Relaxed crystal structures

Na3Cl (P4/mmm), relaxed in r2SCAN+rVV10:
{"group": "P4/mmm", "cell": {"a": 3.483, "c": 9.554}, "sites": [["Na", "1a", 0, 0, 0], ["Na", "2h", 0.5, 0.5, 0.3258], ["Cl", "1b", 0, 0, 0.5]]}

Na3Hg (P63/mmc), relaxed in r2SCAN+rVV10:
{"group": "P6_3/mmc", "cell": {"a": 5.33, "c": 9.567}, "sites": [["Hg", "2c", "1/3", "2/3", 0.25], ["Na", "2b", 0, 0, 0.25], ["Na", "4f", "1/3", "2/3", 0.5757]]}

Na3Br (P4/nmm), relaxed in r2SCAN+rVV10:
{"group": "P4/nmm", "origin": 2, "cell": {"a": 4.157, "c": 15.296}, "sites": [["Br", "2c", 0.25, 0.25, 0.096], ["Na", "2c", 0.25, 0.25, 0.9016], ["Na", "2c", 0.25, 0.25, 0.2931], ["Na", "2c", 0.25, 0.25, 0.5685]]}

Na3N (R-3m), relaxed in r2SCAN+rVV10:
{"group": "R-3m", "cell": {"a": 3.69, "c": 179.072}, "sites": [["Na", "3a", 0, 0, 0], ["N", "6c", 0, 0, 0.3408], ["N", "6c", 0, 0, 0.3473], ["N", "6c", 0, 0, 0.3539], ["Na", "6c", 0, 0, 0.6948], ["Na", "6c", 0, 0, 0.0459], ["Na", "6c", 0, 0, 0.3967], ["Na", "6c", 0, 0, 0.7474], ["Na", "6c", 0, 0, 0.0979], ["Na", "6c", 0, 0, 0.4484], ["Na", "6c", 0, 0, 0.7989], ["Na", "6c", 0, 0, 0.1495], ["Na", "3b", 0, 0, 0.5]]}

Na3N (R-3m), relaxed in r2SCAN:
{"group": "R-3m", "cell": {"a": 3.715, "c": 179.492}, "sites": [["Na", "3a", 0, 0, 0], ["N", "6c", 0, 0, 0.3408], ["N", "6c", 0, 0, 0.3473], ["N", "6c", 0, 0, 0.3539], ["Na", "6c", 0, 0, 0.6948], ["Na", "6c", 0, 0, 0.0459], ["Na", "6c", 0, 0, 0.3968], ["Na", "6c", 0, 0, 0.7474], ["Na", "6c", 0, 0, 0.0979], ["Na", "6c", 0, 0, 0.4484], ["Na", "6c", 0, 0, 0.7989], ["Na", "6c", 0, 0, 0.1495], ["Na", "3b", 0, 0, 0.5]]}

Na3C (P-3), relaxed in r2SCAN+rVV10:
{"group": "P-3", "cell": {"a": 6.543, "c": 44.827}, "sites": [["C", "6g", 0.1904, 0.2381, 0.0001], ["C", "6g", 0.4763, 0.0954, -0.0001], ["C", "2d", "1/3", "2/3", -0.0001], ["Na", "6g", 0.332, -0.0035, 0.0592], ["Na", "6g", 0.6669, 0.0003, 0.1254], ["Na", "2c", 0, 0, 0.1937], ["Na", "2d", "1/3", "2/3", 0.1937], ["Na", "2d", "1/3", "2/3", 0.8063], ["Na", "6g", 0.3333, 0, 0.2618], ["Na", "6g", 0.6667, 0, 0.3298], ["Na", "2c", 0, 0, 0.3981], ["Na", "2d", "1/3", "2/3", 0.3981], ["Na", "2d", "1/3", "2/3", 0.6019], ["Na", "6g", 0.3333, 0, 0.466]]}

Na3N (P4/nmm), relaxed in r2SCAN+rVV10:
{"group": "P4/nmm", "origin": 2, "cell": {"a": 4.315, "c": 48.206}, "sites": [["Na", "2a", 0.75, 0.25, 0], ["Na", "4f", 0.75, 0.25, 0.0814], ["N", "2c", 0.25, 0.25, 0.0306], ["N", "2c", 0.25, 0.25, 0.055], ["N", "2c", 0.25, 0.25, 0.9692], ["N", "2c", 0.25, 0.25, 0.9449], ["Na", "2c", 0.25, 0.25, 0.1445], ["Na", "2c", 0.25, 0.25, 0.2259], ["Na", "2c", 0.25, 0.25, 0.3106], ["Na", "2c", 0.25, 0.25, 0.3945], ["Na", "2c", 0.25, 0.25, 0.4792], ["Na", "2c", 0.25, 0.25, 0.5629], ["Na", "2c", 0.25, 0.25, 0.6474], ["Na", "2c", 0.25, 0.25, 0.7317], ["Na", "2c", 0.25, 0.25, 0.8163]]}
